Relaxed point defects in Ca4Li4Sb3As (Pmn21)

Each is one defect in a periodic cell, named by the atoms that it adds and removes. Nearby atoms may have rearranged, and its site needn't be the most stable one. Unless it was free, the lattice is the bulk crystal's, which may come from another functional.

Li in place of one As atom (As3Ca16Li17Sb12, charge +4), loosely relaxed in r2SCAN+rVV10:
48
Lattice="0 -8.1702 -7.5204 0 8.1702 -7.5204 9.0904 0 -7.5204" pbc="T T T"
Ca 9.088 -0.581 -18.904
Li 6.74 1.367 -17.614
As 9.084 -5.331 -16.846
Sb 6.851 -1.23 -16.693
Li 9.088 -2.808 -16.198
Li 9.083 5.539 -16.169
Li 4.526 -2.555 -16.065
Ca 6.621 -4.308 -14.969
Ca 4.55 0.412 -15.04
Ca 6.613 3.822 -14.763
Li 6.701 -1.454 -13.768
Li 2.347 -1.435 -13.774
Li 6.756 6.736 -13.771
As 4.505 -2.794 -13.246
As 4.588 5.38 -13.24
Sb 6.937 -6.802 -12.907
Sb 6.823 1.267 -12.936
Sb 2.165 1.368 -12.91
Li 4.546 -5.485 -12.412
Li 4.562 2.681 -12.402
Li 0.013 2.697 -11.858
Ca 6.553 -3.577 -11.304
Ca 4.561 -0.403 -11.329
Ca 2.545 4.599 -11.302
Ca 4.532 7.765 -11.323
Ca 2.285 -3.732 -11.162
Ca 6.811 4.439 -11.154
Li 2.355 1.355 -10.116
Li 2.161 -6.677 -9.977
Li 6.909 1.488 -9.987
Sb 4.606 -5.301 -9.505
Sb 4.481 2.858 -9.501
Sb 6.806 -1.272 -9.185
Sb 2.237 -1.229 -9.178
Sb 2.283 6.899 -9.184
Li 4.554 -2.548 -8.557
Ca 0 -7.953 -7.592
Ca 4.547 0.41 -7.526
Ca 2.477 -4.301 -7.438
Ca 0.008 0.163 -7.332
Ca 2.469 3.816 -7.247
Li 0.004 -5.377 -6.718
Li 2.404 -1.45 -6.245
Sb 0.003 5.218 -5.842
Sb 0.006 -2.894 -5.628
Sb 2.279 1.268 -5.414
Li 0.006 2.613 -4.707
Ca -0.001 -0.403 -3.745

Li in place of one As atom (As3Ca16Li17Sb12, charge -2, atomic moments summing to 0.5 μB), relaxed in r2SCAN+rVV10:
48
Lattice="0 -8.1702 -7.5204 0 8.1702 -7.5204 9.0904 0 -7.5204" pbc="T T T"
Li 9.089 2.631 -19.943
Ca 9.074 -0.334 -18.867
Li 6.825 1.439 -17.7
Li 9.074 2.917 -17.082
Sb 6.782 -1.301 -16.777
Li 9.083 -2.709 -16.306
Li 4.52 -2.625 -16.028
Ca 9.081 0.411 -15.187
Ca 4.579 0.46 -15.166
Ca 6.841 -4.444 -15.056
Ca 6.85 3.72 -15.007
Li 2.359 -1.47 -13.885
Li 6.722 -1.501 -13.89
Li 6.745 6.687 -13.887
As 4.529 -2.872 -13.286
As 4.55 5.304 -13.297
Sb 9.088 5.329 -13.272
Sb 6.796 -6.919 -13.074
Sb 2.29 1.259 -13.054
Sb 6.82 1.217 -12.989
Li 4.544 -5.464 -12.504
Li 4.556 2.713 -12.507
Ca 4.554 -0.441 -11.4
Ca 4.535 7.724 -11.413
Ca 2.298 -3.703 -11.244
Ca 6.781 -3.692 -11.248
Ca 2.312 4.504 -11.229
Ca 6.8 4.454 -11.245
Li 2.189 -6.646 -10.124
Li 2.238 1.463 -10.147
Li 6.912 1.499 -10.13
Sb 4.544 -5.269 -9.575
Sb 4.557 2.868 -9.578
As -0.001 -5.283 -9.546
Sb 2.298 -1.265 -9.271
Sb 6.804 -1.21 -9.254
Sb 2.309 7.026 -9.246
Li 0.045 5.605 -8.653
Li 4.561 -2.631 -8.534
Ca 0.013 -7.675 -7.662
Ca 4.528 0.424 -7.647
Ca 2.255 -4.452 -7.526
Ca 2.244 3.72 -7.466
Li 2.374 -1.499 -6.386
Sb 0 -2.869 -5.864
Sb 2.282 1.212 -5.467
Li 0.005 2.611 -4.788
Ca 0.008 -0.491 -3.837

Li in place of one As atom (As3Ca16Li17Sb12, charge -4), relaxed in r2SCAN+rVV10:
48
Lattice="0 -8.1702 -7.5204 0 8.1702 -7.5204 9.0904 0 -7.5204" pbc="T T T"
Li 9.064 2.612 -19.983
Li 6.801 1.48 -17.728
Li 9.085 2.879 -17.124
Sb 6.784 -1.28 -16.78
Li 4.525 -2.624 -15.999
Ca 4.581 0.474 -15.184
Ca 6.863 -4.449 -15.061
Ca 6.879 3.694 -15.015
Li 2.364 -1.471 -13.85
Li 6.729 -1.5 -13.894
Li 6.731 6.684 -13.906
As 4.532 -2.872 -13.274
As 4.55 5.3 -13.297
Sb 6.778 -6.931 -13.093
Sb 2.302 1.26 -13.07
Sb 6.809 1.196 -12.972
Li 4.544 -5.474 -12.479
Li 4.563 2.701 -12.5
Li 9.086 2.611 -12.324
Ca 4.546 -0.47 -11.404
Ca 4.526 7.689 -11.42
Ca 0 -0.285 -11.312
Ca 2.287 -3.696 -11.236
Ca 6.805 -3.696 -11.241
Ca 2.269 4.446 -11.218
Ca 6.807 4.469 -11.237
Li 2.19 -6.648 -10.115
Li 2.282 1.44 -10.134
Li 6.903 1.511 -10.131
As 0.004 -5.263 -9.559
Sb 4.528 -5.285 -9.584
Sb 4.581 2.903 -9.584
Sb 2.327 -1.279 -9.259
Sb 6.791 -1.185 -9.267
Sb 2.296 6.997 -9.253
Li 0.004 -2.666 -8.762
Li 0.004 5.582 -8.641
Li 4.586 -2.623 -8.512
Ca 0.023 -7.668 -7.668
Ca 0.014 0.49 -7.679
Ca 4.501 0.458 -7.663
Ca 2.256 -4.451 -7.54
Ca 2.201 3.699 -7.473
Li 2.367 -1.502 -6.373
Sb 0.006 -2.878 -5.884
Sb 0.004 5.368 -5.731
Sb 2.284 1.215 -5.435
Ca 0.013 -0.527 -3.837

Li in place of one As atom (As3Ca16Li17Sb12, charge -1, atomic moments summing to 0.3 μB), relaxed in r2SCAN+rVV10:
48
Lattice="0 -8.1702 -7.5204 0 8.1702 -7.5204 9.0904 0 -7.5204" pbc="T T T"
Ca 9.079 -0.362 -18.869
Li 6.806 1.449 -17.658
Li 9.082 2.88 -17.088
Sb 6.796 -1.288 -16.78
Li 9.077 -2.728 -16.303
Li 4.537 -2.627 -16.048
Ca 4.574 0.44 -15.161
Ca 6.843 -4.448 -15.036
Ca 6.82 3.727 -15.017
Li 2.366 -1.465 -13.877
Li 6.732 -1.495 -13.887
Li 6.745 6.694 -13.885
As 4.536 -2.862 -13.297
As 4.555 5.308 -13.307
Sb 6.806 -6.919 -13.047
Sb 6.821 1.238 -13
Sb 2.286 1.262 -13.031
Li 4.546 -5.458 -12.505
Li 4.564 2.713 -12.515
Li 0.004 2.641 -12.442
Ca 4.552 -0.437 -11.399
Ca 9.085 -0.421 -11.377
Ca 4.539 7.732 -11.413
Ca 6.735 -3.677 -11.261
Ca 2.384 4.512 -11.277
Ca 6.796 4.45 -11.251
Ca 2.305 -3.705 -11.241
Li 2.176 -6.658 -10.123
Li 2.252 1.463 -10.118
Li 6.906 1.507 -10.12
Sb 4.521 -5.286 -9.574
Sb 4.567 2.868 -9.577
As 0 -5.293 -9.542
Sb 2.284 -1.275 -9.27
Sb 6.805 -1.207 -9.263
Sb 2.286 6.978 -9.249
Li 0.006 5.561 -8.68
Li 4.547 -2.632 -8.547
Ca 0.002 -7.696 -7.65
Ca 0.002 0.405 -7.644
Ca 4.528 0.421 -7.642
Ca 2.241 -4.442 -7.525
Ca 2.3 3.732 -7.455
Li 2.374 -1.494 -6.381
Sb 0.002 -2.86 -5.817
Sb 0.005 5.325 -5.784
Sb 2.276 1.228 -5.478
Li 0.013 2.635 -4.792

Li in place of one As atom (As3Ca16Li17Sb12, charge -3, atomic moments summing to 0.3 μB), relaxed in r2SCAN+rVV10:
48
Lattice="0 -8.1702 -7.5204 0 8.1702 -7.5204 9.0904 0 -7.5204" pbc="T T T"
Ca 9.088 -0.319 -18.858
Li 6.807 1.466 -17.694
Sb 6.789 -1.286 -16.785
Li 9.085 -2.693 -16.294
Li 4.522 -2.623 -16.013
Ca 4.583 0.465 -15.185
Ca 6.844 -4.443 -15.051
Ca 6.853 3.696 -15.014
Li 2.365 -1.481 -13.873
Li 6.733 -1.5 -13.896
Li 6.732 6.683 -13.897
As 4.538 -2.875 -13.287
As 4.547 5.298 -13.295
Sb 9.085 5.341 -13.264
Sb 6.793 -6.928 -13.073
Sb 2.302 1.248 -13.064
Sb 6.819 1.206 -12.976
Li 4.544 -5.465 -12.496
Li 4.559 2.711 -12.5
Li 0.002 2.619 -12.442
Ca 4.559 -0.466 -11.409
Ca 4.527 7.713 -11.409
Ca 2.297 -3.703 -11.247
Ca 6.804 -3.698 -11.223
Ca 2.283 4.477 -11.219
Ca 6.805 4.46 -11.242
Li 2.183 -6.644 -10.121
Li 2.277 1.444 -10.146
Li 6.904 1.518 -10.129
Sb 4.516 -5.279 -9.583
Li 0.001 2.901 -9.577
Sb 4.576 2.897 -9.577
As 0.001 -5.271 -9.547
Sb 2.314 -1.282 -9.265
Sb 6.788 -1.177 -9.255
Sb 2.3 7.009 -9.25
Li 0.002 5.605 -8.652
Li 4.576 -2.627 -8.521
Ca 0.02 -7.67 -7.672
Ca 0.007 0.462 -7.694
Ca 4.502 0.456 -7.656
Ca 2.258 -4.441 -7.532
Ca 2.22 3.702 -7.484
Li 2.372 -1.499 -6.365
Sb 0.002 -2.876 -5.872
Sb 2.277 1.209 -5.453
Li 0.001 2.609 -4.787
Ca 0.01 -0.515 -3.837

Li in place of one Sb atom (As4Ca16Li17Sb11, charge +4), relaxed in r2SCAN+rVV10:
48
Lattice="0 -8.1702 -7.5204 0 8.1702 -7.5204 9.0904 0 -7.5204" pbc="T T T"
Li 9.014 2.76 -19.818
Ca 8.914 -0.468 -18.867
Li 6.905 1.507 -17.708
Sb 6.775 -1.332 -16.868
Li 9.071 -2.734 -16.423
Li 4.535 -2.669 -16.163
Ca 4.69 0.354 -15.329
Ca 8.897 0.287 -15.174
Ca 6.871 -4.458 -15.119
Ca 6.821 3.745 -15.084
Li 6.712 -1.562 -13.934
Li 2.385 -1.539 -13.925
Li 6.761 6.635 -13.902
As 4.545 -2.848 -13.387
As 4.508 5.299 -13.406
Sb 6.908 -6.895 -13.089
Sb 6.732 1.254 -13.089
Li 4.55 -5.452 -12.62
Li 4.602 2.831 -12.579
Ca 4.536 7.76 -11.486
Ca 2.314 -3.705 -11.358
Ca 6.746 -3.729 -11.359
Ca 4.728 -0.557 -11.397
Ca 6.81 4.423 -11.324
Ca 2.323 4.683 -11.234
Li 2.225 1.489 -10.779
Li 2.18 -6.647 -10.208
Li 6.894 1.481 -10.198
As 0.182 2.709 -9.693
Sb 4.432 2.751 -9.716
As 0.001 -5.329 -9.624
Sb 4.539 -5.32 -9.646
Sb 2.279 -1.183 -9.459
Sb 6.871 -1.337 -9.331
Sb 2.276 7.036 -9.205
Li 0.03 5.391 -8.856
Li 4.556 -2.645 -8.661
Li 2.214 1.358 -8.498
Ca 8.968 0.39 -7.814
Ca 2.227 -4.307 -7.714
Ca 4.736 0.295 -7.644
Ca 2.299 3.903 -7.485
Li 2.366 -1.435 -6.456
Sb 0.043 -2.882 -5.898
Sb 0.004 5.354 -5.882
Sb 2.276 1.254 -5.694
Li 0.023 2.652 -4.889
Ca 0.013 -0.387 -3.935

Li in place of one Sb atom (As4Ca16Li17Sb11, charge -2, atomic moments summing to 0.6 μB), relaxed in r2SCAN+rVV10:
48
Lattice="0 -8.1702 -7.5204 0 8.1702 -7.5204 9.0904 0 -7.5204" pbc="T T T"
Li 9.045 2.593 -19.804
Ca 9.079 -0.425 -18.901
Li 6.895 1.489 -17.632
As 9.086 2.845 -17.007
Sb 6.805 -1.251 -16.787
Li 9.084 5.469 -16.322
Li 4.541 -2.632 -16.027
Ca 9.087 -7.645 -15.158
Ca 4.535 0.415 -15.13
Ca 6.86 3.704 -15.007
Ca 6.894 -4.452 -14.947
Li 2.351 -1.488 -13.885
Li 6.751 -1.492 -13.873
Li 6.723 6.658 -13.88
As 4.531 -2.854 -13.298
As 4.55 5.274 -13.3
Sb 9.089 5.297 -13.326
Sb 6.794 -7.002 -13
Sb 2.277 1.233 -13.011
Sb 6.814 1.26 -13.024
Li 4.572 -5.444 -12.49
Li 4.535 2.721 -12.506
Ca 4.567 -0.447 -11.42
Ca 4.504 7.683 -11.421
Ca 2.325 -3.707 -11.263
Ca 6.845 -3.689 -11.269
Ca 2.237 4.481 -11.307
Ca 6.766 4.467 -11.255
Li 2.162 -6.666 -10.127
Li 2.175 1.507 -10.124
Li 6.923 1.501 -10.142
As 0.002 -5.265 -9.557
Sb 4.548 2.883 -9.564
Sb 4.545 -5.294 -9.548
Sb 2.297 -1.236 -9.293
Sb 6.81 -1.215 -9.227
Sb 2.275 6.949 -9.23
Li 0.006 -2.686 -8.777
Li 4.548 -2.627 -8.511
Ca 0.022 0.383 -7.612
Ca 4.56 0.433 -7.625
Ca 2.232 3.718 -7.495
Ca 2.205 -4.421 -7.441
Li 2.366 -1.463 -6.386
Li 0.012 -2.872 -5.819
Sb 2.298 1.3 -5.494
Li 0.011 2.624 -4.751
Ca 0.019 -0.503 -3.954

Li in place of one Sb atom (As4Ca16Li17Sb11, charge -4), relaxed in r2SCAN+rVV10:
48
Lattice="0 -8.1702 -7.5204 0 8.1702 -7.5204 9.0904 0 -7.5204" pbc="T T T"
Li 9.088 2.609 -19.799
Ca 9.068 -0.428 -18.904
Li 6.896 1.488 -17.602
As 9.089 -5.247 -17.111
As 9.082 2.798 -16.976
Sb 6.788 -1.253 -16.811
Li 4.526 -2.61 -16.022
Ca 9.085 -7.599 -15.15
Ca 4.543 0.448 -15.135
Ca 6.868 3.697 -14.99
Ca 6.909 -4.394 -14.929
Li 2.377 -1.493 -13.878
Li 6.722 -1.475 -13.861
Li 6.72 6.667 -13.871
As 4.504 -2.9 -13.307
As 4.579 5.292 -13.305
Sb 6.804 -6.975 -13.003
Sb 2.294 1.207 -13.014
Sb 6.787 1.276 -13.019
Li 4.568 -5.449 -12.47
Li 4.511 2.721 -12.498
Ca 9.083 -0.58 -11.49
Ca 4.591 -0.489 -11.435
Ca 4.501 7.667 -11.442
Ca 2.302 -3.708 -11.267
Ca 6.887 -3.678 -11.286
Ca 2.218 4.506 -11.306
Ca 6.773 4.466 -11.288
Li 2.153 -6.67 -10.139
Li 2.184 1.502 -10.13
Li 6.931 1.507 -10.135
Sb 4.547 2.898 -9.568
Sb 4.547 -5.27 -9.545
Sb 2.31 -1.232 -9.304
Sb 6.804 -1.207 -9.195
Sb 2.283 6.98 -9.209
Li 0.013 -2.666 -8.781
Li 0.001 5.465 -8.847
Li 4.551 -2.608 -8.477
Ca 0.001 0.328 -7.588
Ca 4.57 0.46 -7.629
Ca 2.227 3.706 -7.479
Ca 2.181 -4.424 -7.433
Li 2.382 -1.509 -6.396
Li 0.006 -2.856 -5.833
Sb 0.003 5.292 -5.82
Sb 2.297 1.27 -5.5
Li 0.001 2.58 -4.753

Li in place of one Sb atom (As4Ca16Li17Sb11, charge +3, atomic moments summing to 0.2 μB), relaxed in r2SCAN+rVV10:
48
Lattice="0 -8.1702 -7.5204 0 8.1702 -7.5204 9.0904 0 -7.5204" pbc="T T T"
Ca 9.087 -0.283 -18.872
Li 6.914 1.477 -17.58
As 9.087 2.964 -17.11
As 9.087 -5.291 -16.851
Sb 6.935 -1.342 -16.642
Li 9.085 5.478 -16.206
Li 4.532 -2.634 -16.01
Li 9.085 -2.485 -15.272
Ca 4.548 0.377 -15.07
Ca 6.731 -4.502 -15.029
Ca 6.849 3.742 -14.947
Li 2.335 -1.469 -13.813
Li 6.667 -1.416 -13.807
Li 6.748 6.691 -13.804
As 4.477 5.29 -13.256
As 4.609 -2.831 -13.25
Sb 6.827 -6.892 -12.963
Sb 2.264 1.286 -12.961
Sb 6.854 1.246 -12.947
Li 4.579 -5.498 -12.511
Li 4.527 2.665 -12.519
Li 0.001 2.624 -12.247
Ca 2.542 -3.739 -11.275
Ca 4.545 -0.397 -11.31
Ca 9.088 -0.366 -11.283
Ca 6.554 4.422 -11.274
Ca 4.541 7.771 -11.304
Ca 6.722 -3.747 -11.146
Ca 2.37 4.409 -11.15
Li 0 -2.946 -10.158
Li 2.165 1.477 -10.057
Li 2.177 -6.668 -10.037
Li 6.902 1.5 -10.036
Sb 4.584 -5.372 -9.515
Sb 4.504 2.806 -9.513
Sb 6.819 -1.261 -9.202
Sb 2.264 6.91 -9.211
Sb 2.151 -1.338 -9.122
Li 4.547 -2.636 -8.489
Ca 0.001 -7.714 -7.557
Ca 4.544 0.391 -7.553
Ca 0.002 0.698 -7.632
Ca 2.364 -4.504 -7.506
Ca 2.236 3.747 -7.429
Li 2.431 -1.421 -6.282
Sb 0 5.305 -5.608
Sb 2.25 1.253 -5.433
Li 0.007 2.693 -4.595

Li in place of one Sb atom (As4Ca16Li17Sb11, charge +1, atomic moments summing to 0.3 μB), relaxed in r2SCAN+rVV10:
48
Lattice="0 -8.1702 -7.5204 0 8.1702 -7.5204 9.0904 0 -7.5204" pbc="T T T"
Li 9.043 2.635 -19.791
Ca 9.087 -0.382 -18.907
Li 6.914 1.491 -17.632
Li 9.089 -2.799 -16.681
Sb 6.863 -1.281 -16.691
Li 9.085 5.477 -16.272
Li 4.528 -2.627 -16.039
Ca 9.087 -7.707 -15.143
Ca 4.525 0.406 -15.118
Ca 6.769 -4.495 -15.025
Ca 6.866 3.715 -15.017
Li 2.319 -1.468 -13.886
Li 6.609 -1.484 -13.861
Li 6.731 6.673 -13.89
Li 9.069 -2.714 -13.661
As 4.513 -2.831 -13.288
As 4.55 5.267 -13.295
Sb 9.081 5.307 -13.291
Sb 6.807 -6.945 -13.003
Sb 6.85 1.205 -13.014
Sb 2.254 1.303 -13.011
Li 4.555 -5.454 -12.521
Li 4.56 2.699 -12.522
Ca 4.527 -0.42 -11.388
Ca 4.548 7.742 -11.38
Ca 2.363 -3.712 -11.289
Ca 6.754 -3.714 -11.261
Ca 2.319 4.457 -11.262
Ca 6.732 4.464 -11.27
Li 2.197 -6.661 -10.097
Li 2.165 1.504 -10.117
Li 6.898 1.496 -10.123
Sb 4.568 -5.32 -9.569
As -0.001 2.914 -9.574
Sb 4.529 2.859 -9.577
As 0.006 -5.313 -9.483
Sb 6.824 -1.234 -9.275
Sb 2.281 6.931 -9.254
Sb 2.243 -1.28 -9.198
Li 4.574 -2.625 -8.531
Ca 0.032 0.52 -7.672
Ca 4.555 0.421 -7.612
Ca 2.344 -4.443 -7.515
Ca 2.231 3.745 -7.49
Li 2.452 -1.428 -6.305
Sb 2.28 1.286 -5.493
Li 0.007 2.665 -4.742
Ca 0.05 -0.374 -3.826

Li in place of one Sb atom (As4Ca16Li17Sb11, charge -1, atomic moments summing to 0.3 μB), relaxed in r2SCAN+rVV10:
48
Lattice="0 -8.1702 -7.5204 0 8.1702 -7.5204 9.0904 0 -7.5204" pbc="T T T"
Ca 9.084 -0.406 -18.904
Li 6.894 1.488 -17.624
As 9.087 2.831 -17.019
Sb 6.802 -1.254 -16.79
Li 9.084 -2.711 -16.361
Li 9.082 5.454 -16.334
Li 4.524 -2.634 -16.032
Ca 4.537 0.417 -15.118
Ca 6.868 -4.436 -15.003
Ca 6.864 3.701 -14.993
Li 2.358 -1.493 -13.875
Li 6.72 -1.472 -13.884
Li 6.733 6.672 -13.875
As 4.536 -2.854 -13.297
As 4.556 5.291 -13.296
Sb 9.088 5.306 -13.325
Sb 6.82 -6.937 -13.007
Sb 2.273 1.245 -13.015
Sb 6.814 1.252 -13.012
Li 4.561 -5.443 -12.504
Li 4.543 2.725 -12.518
Li 0.004 2.624 -12.262
Ca 9.086 -0.491 -11.42
Ca 4.551 -0.439 -11.407
Ca 4.528 7.718 -11.41
Ca 2.321 -3.699 -11.272
Ca 6.831 -3.7 -11.264
Ca 2.275 4.458 -11.259
Ca 6.781 4.461 -11.275
Li 2.153 -6.667 -10.13
Li 2.178 1.492 -10.111
Li 6.923 1.5 -10.133
Sb 4.548 -5.303 -9.558
Sb 4.543 2.872 -9.564
As 0.001 -5.27 -9.538
Sb 2.279 -1.244 -9.261
Sb 6.804 -1.22 -9.237
Sb 2.278 6.951 -9.237
Li 4.551 -2.635 -8.512
Ca 0.001 -7.682 -7.64
Ca 0.001 0.406 -7.614
Ca 4.561 0.429 -7.609
Ca 2.226 -4.444 -7.484
Ca 2.218 3.708 -7.475
Li 2.39 -1.479 -6.373
Li 0.003 -2.851 -5.853
Sb 2.284 1.258 -5.497
Li 0.01 2.617 -4.748

Li in place of one Sb atom (As4Ca16Li17Sb11, charge -3, atomic moments summing to 0.3 μB), loosely relaxed in r2SCAN+rVV10:
48
Lattice="0 -8.1702 -7.5204 0 8.1702 -7.5204 9.0904 0 -7.5204" pbc="T T T"
Li 9.087 2.596 -19.81
Ca 9.074 -0.423 -18.914
Li 6.892 1.501 -17.617
As 9.089 2.825 -16.989
Sb 6.789 -1.243 -16.805
Li 9.085 -2.665 -16.293
Li 9.086 5.464 -16.333
Li 4.53 -2.626 -16.019
Ca 9.088 -7.615 -15.157
Ca 4.53 0.441 -15.133
Ca 6.859 3.706 -14.994
Ca 6.91 -4.416 -14.926
Li 2.366 -1.504 -13.883
Li 6.728 -1.479 -13.876
Li 6.734 6.662 -13.879
As 4.505 -2.895 -13.302
As 4.591 5.287 -13.306
Sb 6.799 -6.987 -13
Sb 2.295 1.2 -13.006
Sb 6.802 1.281 -13.019
Li 4.566 -5.452 -12.48
Li 4.521 2.723 -12.5
Ca 9.082 -0.556 -11.513
Ca 4.6 -0.485 -11.437
Ca 4.496 7.679 -11.447
Ca 2.316 -3.711 -11.272
Ca 6.865 -3.674 -11.302
Ca 2.236 4.499 -11.308
Ca 6.774 4.455 -11.283
Li 2.151 -6.666 -10.135
Li 2.187 1.507 -10.126
Li 6.931 1.503 -10.13
Sb 4.543 -5.274 -9.552
As 0.003 -5.246 -9.567
Sb 4.552 2.894 -9.558
Sb 2.297 -1.231 -9.292
Sb 6.813 -1.209 -9.216
Sb 2.273 6.966 -9.221
Li 4.55 -2.624 -8.497
Ca 0.003 0.369 -7.595
Ca 4.57 0.433 -7.617
Ca 2.221 3.707 -7.477
Ca 2.178 -4.419 -7.41
Li 2.378 -1.496 -6.374
Li 0 -2.871 -5.825
Sb 0.003 5.296 -5.806
Sb 2.292 1.276 -5.499
Li 0.011 2.606 -4.748

Ca in place of one As atom (As3Ca17Li16Sb12, charge +1, atomic moments summing to 0.6 μB), loosely relaxed in r2SCAN+rVV10:
48
Lattice="0 -8.1702 -7.5204 0 8.1702 -7.5204 9.0904 0 -7.5204" pbc="T T T"
Ca 9.087 2.837 -18.469
Li 6.721 1.348 -17.474
As 9.089 -5.327 -16.801
Sb 6.785 -1.334 -16.699
Li 9.08 -2.768 -16.133
Li 4.487 -2.599 -16.013
Ca 9.089 0.473 -15.192
Ca 4.523 0.421 -15.06
Ca 6.66 -4.341 -14.988
Ca 6.843 3.745 -15.02
Li 2.341 -1.475 -13.806
Li 6.751 -1.443 -13.831
Li 6.766 6.693 -13.804
As 4.473 -2.808 -13.282
As 4.611 5.365 -13.286
Sb 6.833 1.262 -12.975
Sb 6.897 -6.84 -12.919
Sb 2.2 1.336 -12.909
Li 4.518 -5.463 -12.489
Li 4.585 2.712 -12.496
Ca 6.469 -3.528 -11.254
Ca 0 -0.565 -11.286
Ca 4.537 -0.354 -11.326
Ca 9.089 -0.408 -11.318
Ca 4.557 7.806 -11.334
Ca 2.286 -3.735 -11.198
Ca 6.811 4.419 -11.196
Ca 2.636 4.645 -11.246
Li 2.143 -6.653 -10.001
Li 6.953 1.505 -9.999
Li 2.35 1.34 -9.941
Sb 4.517 -5.326 -9.531
Sb 4.574 2.821 -9.536
Sb 2.304 -1.321 -9.174
Sb 6.802 -1.212 -9.207
Sb 2.296 6.975 -9.204
Li 0.012 5.44 -8.817
Li 4.598 -2.608 -8.525
Ca 0.006 -7.955 -7.606
Ca 2.424 -4.331 -7.47
Ca 4.576 0.397 -7.538
Ca 2.247 3.734 -7.493
Li 0.004 -5.438 -6.432
Li 2.349 -1.444 -6.305
Sb 0.002 5.272 -5.798
Sb 0 -2.888 -5.633
Sb 2.265 1.257 -5.452
Li 0.006 2.624 -4.737

Ca in place of one As atom (As3Ca17Li16Sb12, charge +3), relaxed in r2SCAN+rVV10:
48
Lattice="0 -8.1702 -7.5204 0 8.1702 -7.5204 9.0904 0 -7.5204" pbc="T T T"
Ca 9.089 -0.624 -18.858
Li 6.71 1.334 -17.495
Sb 6.813 -1.293 -16.708
Li 9.079 -2.782 -16.143
Li 4.501 -2.575 -16.027
Ca 6.635 -4.335 -14.978
Ca 4.527 0.417 -15.05
Ca 9.087 0.374 -15.038
Ca 6.753 3.782 -14.902
Li 2.336 -1.462 -13.811
Li 6.729 -1.438 -13.827
Li 6.774 6.707 -13.799
As 4.468 -2.796 -13.304
As 4.617 5.378 -13.297
Sb 6.83 1.263 -12.959
Sb 6.911 -6.836 -12.914
Sb 2.182 1.341 -12.914
Li 4.522 -5.474 -12.46
Li 4.58 2.697 -12.477
Ca 6.412 -3.471 -11.306
Ca 4.538 -0.356 -11.332
Ca 2.69 4.69 -11.297
Ca 4.555 7.789 -11.344
Ca 2.272 -3.732 -11.187
Ca -0.001 2.833 -11.172
Ca 6.818 4.415 -11.188
Li 2.17 -6.668 -9.993
Li 2.363 1.335 -9.968
Li 6.952 1.487 -9.995
Sb 4.572 -5.279 -9.528
Sb 4.525 2.811 -9.538
As 0.005 -5.328 -9.297
Sb 2.261 -1.273 -9.173
Sb 6.819 -1.266 -9.204
Sb 2.283 6.922 -9.207
Li 0.014 5.442 -8.713
Li 4.573 -2.581 -8.54
Ca 0.004 -7.965 -7.605
Ca 2.444 -4.322 -7.457
Ca 4.571 0.384 -7.523
Ca 2.338 3.748 -7.378
Li 0.001 -5.417 -6.575
Li 2.362 -1.437 -6.304
Sb 0.005 5.24 -5.814
Sb 0.003 -2.883 -5.639
Sb 2.272 1.258 -5.434
Li 0.008 2.614 -4.716
Ca 0.002 -0.403 -3.776

Ca in place of one As atom (As3Ca17Li16Sb12, charge +5), loosely relaxed in r2SCAN+rVV10:
48
Lattice="0 -8.1702 -7.5204 0 8.1702 -7.5204 9.0904 0 -7.5204" pbc="T T T"
Ca 9.086 -0.708 -18.896
Li 6.626 1.268 -17.578
As 9.083 -5.339 -16.823
Sb 6.845 -1.263 -16.691
Li 9.088 -2.825 -16.187
Li 9.078 5.57 -16.14
Li 4.517 -2.561 -16.033
Ca 9.089 -7.938 -15.123
Ca 6.632 -4.324 -14.967
Ca 4.545 0.395 -15.037
Ca 6.629 3.791 -14.779
Li 2.331 -1.461 -13.808
Li 6.699 -1.453 -13.802
Li 6.773 6.713 -13.806
As 4.477 -2.785 -13.291
As 4.619 5.388 -13.284
Sb 6.927 -6.842 -12.896
Sb 2.178 1.325 -12.902
Sb 6.822 1.252 -12.94
Li 4.544 -5.495 -12.431
Li 4.566 2.669 -12.416
Ca 4.568 -0.408 -11.353
Ca 6.393 -3.448 -11.312
Ca 9.087 -0.403 -11.256
Ca 0.004 2.819 -11.321
Ca 2.705 4.724 -11.306
Ca 4.526 7.767 -11.349
Ca 2.278 -3.757 -11.184
Ca 6.823 4.416 -11.178
Li 2.471 1.254 -10.088
Li 2.149 -6.688 -9.986
Li 6.912 1.479 -10.002
Sb 4.602 -5.308 -9.518
Sb 4.479 2.86 -9.516
Sb 2.24 -1.264 -9.177
Sb 6.805 -1.262 -9.184
Sb 2.282 6.901 -9.184
Li 4.564 -2.551 -8.523
Ca 4.554 0.397 -7.518
Ca 2.474 -4.315 -7.439
Ca 0.011 0.164 -7.342
Ca 2.449 3.787 -7.266
Li 0.011 -5.391 -6.657
Li 2.41 -1.447 -6.276
Sb 0.004 5.18 -5.869
Sb 0.012 -2.885 -5.612
Sb 2.277 1.256 -5.414
Li 0.005 2.593 -4.719
